Relaxed structures: P21/c HfO2(111) on P-4m2 AlInAs2(100) [zincblende (110)]

1 cell of HfO2(111) on 2 of AlInAs2(100), with [1-10] along [011]; the film is strained by +4.9% and −4.3% in the plane and +0.1% along its normal. The learned potential PET-MAD placed the film on the substrate, for up to three pairs of terminations. DFT then relaxed up to 6 Å on each side of the interface, with the rest of the substrate held and the rest of the film rigid, and the same atoms of each slab alone.

The interface (12 Al, 24 As, 28 Hf, 12 In and 56 O atoms), relaxed in r2SCAN+rVV10:
132
Lattice="4.1398 5.8982 0 -4.1398 5.8982 0 0 0 57.6" pbc="T T F"
As -2.072 4.077 7.015
As 2.068 4.077 7.015
In -0.002 5.458 7.669
In -0.002 11.357 7.669
Al -2.068 2.947 9.197
Al -2.068 8.846 9.197
As 0.001 1.599 9.261
As 0.001 7.498 9.261
As -2.066 4.267 11.318
As 2.074 4.267 11.318
In 0.004 5.884 11.357
In 0.004 11.782 11.357
As 0 1.601 13.402
Al -2.07 2.949 13.402
Al 2.07 2.949 13.402
As 0 7.499 13.402
In 0 0 15.472
As -2.07 4.297 15.472
As 2.07 4.297 15.472
In 0 5.898 15.472
As 0 1.601 17.542
Al -2.07 2.949 17.542
Al 2.07 2.949 17.542
As 0 7.499 17.542
In 0 0 19.612
As -2.07 4.297 19.612
As 2.07 4.297 19.612
In 0 5.898 19.612
As 0 1.601 21.682
Al -2.07 2.949 21.682
Al 2.07 2.949 21.682
As 0 7.499 21.682
In 0 0 23.752
As -2.07 4.297 23.752
As 2.07 4.297 23.752
In 0 5.898 23.752
As 0.012 1.575 25.803
Al -2.036 2.94 25.812
Al 2.05 2.961 25.838
As 0.001 7.532 25.831
In 0.039 11.617 27.738
As -1.96 4.301 27.874
As 2.015 4.321 27.918
In 0.029 5.996 27.95
As 0.037 1.403 29.739
Al 2.196 8.629 29.757
Al 1.936 2.85 29.905
As -0.045 7.687 29.966
O -1.657 2.991 31.547
O 1.495 5.686 31.515
O 1.802 3.088 31.728
O -3.594 5.725 32.263
Hf 0.199 1.929 32.453
Hf 2.869 4.766 32.532
Hf 0.721 7.187 32.531
Hf -2.032 4.51 32.859
O 0.313 9.231 33.144
O -0.846 6.148 33.17
O 2.604 6.781 33.51
O -0.371 3.494 33.694
O -2.845 7.542 34.234
O 2.363 4.393 34.481
O -2.472 4.806 34.826
O 0.469 7.496 34.959
Hf -1.385 6.526 35.266
Hf 0.094 9.506 35.365
Hf 0.618 3.186 35.452
Hf 2.124 6.26 35.566
O 0.229 5.183 35.93
O -0.884 1.987 36.066
O -1.622 8.407 36.323
O 3.631 5.219 36.545
O 1.179 9.276 37.089
O -1.876 6.093 37.319
O 1.529 6.623 37.572
O 0.436 3.386 37.713
Hf -1.473 2.357 38.072
Hf 0.013 5.392 38.162
Hf 0.566 10.838 38.303
Hf -2.088 7.976 38.392
O 0.142 1.047 38.75
O -0.951 9.608 38.891
O -1.686 4.238 39.145
O -0.6 6.953 39.375
O 1.095 5.121 39.902
O 2.18 7.836 40.132
O 1.445 2.468 40.386
O 0.352 11.027 40.527
Hf 2.583 4.1 40.886
Hf -0.071 1.237 40.976
Hf 0.482 6.683 41.116
Hf -2.172 3.82 41.206
O 0.058 8.688 41.564
O -1.035 5.452 41.705
O 2.37 5.981 41.958
O -0.684 2.798 42.189
O -3.128 6.864 42.716
O 2.096 3.68 42.946
O -2.779 4.211 43.199
O 0.268 6.872 43.34
Hf -1.64 5.843 43.7
Hf -0.155 8.878 43.789
Hf 0.399 2.528 43.93
Hf 1.884 5.563 44.02
O -0.026 4.533 44.377
O 3.021 7.195 44.519
O -1.853 7.724 44.772
O -0.768 10.439 45.003
O 0.904 8.606 45.549
O -2.133 5.428 45.78
O 1.309 5.935 46.007
O 0.189 2.716 46.153
Hf 2.417 7.598 46.484
Hf -0.209 4.73 46.615
Hf 0.327 10.195 46.753
Hf -2.353 7.3 46.879
O -0.094 0.404 47.194
O -1.231 8.993 47.36
O -1.94 3.58 47.597
O -0.8 6.321 47.795
O 0.775 4.363 48.352
O 1.933 7.148 48.476
O -2.888 7.611 48.981
O 0.145 10.415 49.016
Hf -1.698 9.291 49.317
Hf 3.622 6.511 49.401
Hf 0.183 5.947 49.572
Hf 1.81 9.11 49.636
O -0.061 8.046 50.071
O -1.329 4.872 50.236
O 2.099 5.192 50.304
O -1.041 2.065 50.614

The strained slab of P21/c HfO2(111) alone (28 Hf and 56 O atoms), relaxed in r2SCAN+rVV10:
84
Lattice="4.1398 5.8982 0 -4.1398 5.8982 0 0 0 33.6" pbc="T T F"
O 1.487 5.875 7.244
O -1.654 2.751 7.548
O 1.784 3.059 7.631
O -3.63 5.799 7.781
Hf 2.779 4.733 8.215
Hf 0.267 1.993 8.28
Hf 0.966 7.334 8.446
Hf -1.997 4.553 8.532
O 0.3 9.328 8.843
O -0.806 6.22 8.875
O 2.654 6.689 9.371
O -0.334 3.57 9.503
O -2.898 7.509 10.057
O 2.378 4.363 10.248
O -2.464 4.846 10.492
O 0.541 7.537 10.648
Hf -1.342 6.536 10.971
Hf 0.119 9.541 11.095
Hf 0.65 3.207 11.232
Hf 2.169 6.239 11.362
O 0.253 5.222 11.696
O -0.865 2.002 11.837
O -1.558 8.408 12.068
O -0.461 11.13 12.297
O 1.209 9.296 12.842
O -1.846 6.113 13.072
O 1.559 6.643 13.325
O 0.466 3.406 13.466
Hf -1.443 2.377 13.826
Hf 0.043 5.412 13.915
Hf -2.058 7.996 14.146
Hf 0.596 10.858 14.056
O 0.172 1.067 14.503
O -0.921 9.628 14.645
O -1.656 4.258 14.898
O -0.57 6.973 15.129
O 1.125 5.141 15.656
O 2.21 7.856 15.886
O 1.475 2.488 16.139
O 0.382 11.047 16.28
Hf 2.613 4.12 16.639
Hf -0.041 1.257 16.729
Hf 0.512 6.703 16.87
Hf -2.142 3.84 16.959
O 0.088 8.708 17.317
O -1.005 5.473 17.458
O 2.4 6.001 17.712
O -0.654 2.818 17.942
O -3.098 6.884 18.469
O 2.126 3.7 18.7
O -2.749 4.231 18.953
O 0.298 6.892 19.094
Hf -1.61 5.863 19.453
Hf -0.125 8.898 19.543
Hf 0.429 2.548 19.683
Hf 1.914 5.583 19.773
O 0.004 4.553 20.131
O 3.051 7.215 20.272
O -1.823 7.744 20.525
O -0.738 10.459 20.756
O 0.934 8.626 21.303
O -2.103 5.448 21.534
O 1.339 5.955 21.761
O 0.219 2.736 21.907
Hf 2.447 7.619 22.237
Hf -0.179 4.75 22.369
Hf 0.357 10.215 22.506
Hf -2.323 7.32 22.632
O -0.064 0.424 22.947
O -1.201 9.013 23.114
O -1.909 3.6 23.351
O -0.77 6.341 23.549
O 0.805 4.383 24.105
O 1.963 7.168 24.23
O -2.858 7.631 24.734
O 0.175 10.435 24.769
Hf -1.668 9.311 25.071
Hf 3.652 6.531 25.155
Hf 0.213 5.967 25.326
Hf 1.84 9.13 25.389
O -0.031 8.066 25.824
O -1.299 4.892 25.989
O 2.13 5.212 26.057
O -1.011 2.085 26.367

The interface (12 Al, 24 As, 28 Hf, 12 In and 56 O atoms), relaxed in r2SCAN+rVV10:
132
Lattice="4.1398 5.8982 0 -4.1398 5.8982 0 0 0 57.6" pbc="T T F"
As -0.004 1.471 6.746
As -0.004 7.369 6.746
Al -2.074 8.454 7.489
Al 2.066 8.454 7.489
In 0.002 0.035 8.977
In 0.002 5.933 8.977
As -2.07 4.321 9.156
As 2.07 4.321 9.156
As 0 1.577 11.143
As 0 7.475 11.143
Al -2.07 8.831 11.198
Al 2.07 8.831 11.198
In 0 0 13.241
As -2.07 4.297 13.241
As 2.07 4.297 13.241
In 0 5.898 13.241
As 0 1.601 15.311
Al -2.07 2.949 15.311
Al 2.07 2.949 15.311
As 0 7.499 15.311
In 0 0 17.381
As -2.07 4.297 17.381
As 2.07 4.297 17.381
In 0 5.898 17.381
As 0 1.601 19.451
Al -2.07 2.949 19.451
Al 2.07 2.949 19.451
As 0 7.499 19.451
In 0 0 21.521
As -2.07 4.297 21.521
As 2.07 4.297 21.521
In 0 5.898 21.521
As 0 1.601 23.591
Al -2.07 2.949 23.591
Al 2.07 2.949 23.591
As 0 7.499 23.591
As -2.074 4.302 25.636
In 0.002 5.892 25.649
As 2.062 4.267 25.694
In 4.125 5.887 25.651
As -0.018 1.579 27.729
Al -2.039 2.964 27.708
As 0.021 7.543 27.727
Al 2.045 2.918 27.797
In 0.028 5.552 29.353
In -0.089 11.517 29.537
As -2.073 4.21 29.767
As 2.027 4.057 29.967
O 3.787 6.205 31.596
O 0.439 9.294 32.088
O -0.18 3.061 32.209
O -1.409 6.301 32.277
Hf 0.867 1.46 32.749
Hf -1.727 4.159 32.683
Hf 3.065 4.71 32.856
Hf 0.163 7.523 33.055
O 1.401 5.889 33.316
O -1.691 8.647 33.383
O -3.52 5.421 33.792
O 1.84 8.521 33.974
O -0.715 4.584 34.511
O 0.412 1.816 34.758
O -0.288 7.237 35.005
O 2.694 4.548 35.11
Hf 0.822 5.539 35.461
Hf -1.859 8.443 35.599
Hf -1.325 2.994 35.69
Hf -3.96 5.84 35.822
O 2.418 6.867 36.17
O -2.847 4.185 36.303
O 0.61 3.681 36.554
O -2.439 6.842 36.784
O -0.765 8.69 37.319
O 0.32 5.975 37.55
O 3.724 5.445 37.803
O -1.508 2.784 37.944
Hf 0.723 9.711 38.303
Hf 2.208 6.676 38.393
Hf -1.378 7.128 38.533
Hf 0.107 4.093 38.623
O -1.802 5.123 38.981
O 1.244 2.461 39.122
O 0.51 7.83 39.375
O 1.595 5.115 39.606
O 3.291 6.948 40.133
O 0.236 10.131 40.363
O -0.5 3.702 40.616
O -1.592 6.939 40.758
Hf 0.639 2.07 41.117
Hf -2.015 4.933 41.207
Hf 2.678 5.385 41.347
Hf 0.023 8.248 41.437
O 2.254 3.38 41.794
O 1.16 6.616 41.936
O -3.714 6.088 42.189
O 1.511 9.271 42.42
O -0.933 5.205 42.947
O 0.152 2.49 43.177
O -0.583 7.858 43.43
O 2.464 5.197 43.571
Hf 0.555 6.225 43.931
Hf 2.041 3.19 44.02
Hf -1.546 3.642 44.161
Hf -0.06 0.607 44.25
O 2.17 7.536 44.608
O -3.063 4.873 44.749
O 0.342 4.345 45.003
O -2.712 7.528 45.234
O -1.041 9.36 45.78
O 0.063 6.64 46.011
O 3.504 6.133 46.238
O -1.755 3.454 46.384
Hf 0.473 10.368 46.715
Hf 1.986 7.339 46.846
Hf -1.617 7.771 46.983
Hf -0.157 4.768 47.11
O -2.039 5.766 47.425
O 0.965 3.075 47.591
O 0.256 8.488 47.828
O 1.396 5.747 48.026
O -1.17 1.807 48.582
O -0.012 10.819 48.707
O -0.692 4.457 49.212
O -1.8 7.551 49.246
Hf 0.498 2.777 49.548
Hf -2.462 5.557 49.632
Hf 2.378 6.121 49.803
Hf -0.135 8.856 49.867
O 2.134 4.022 50.302
O 0.155 0.978 50.535
O 0.866 7.196 50.467
O 1.155 10.003 50.845
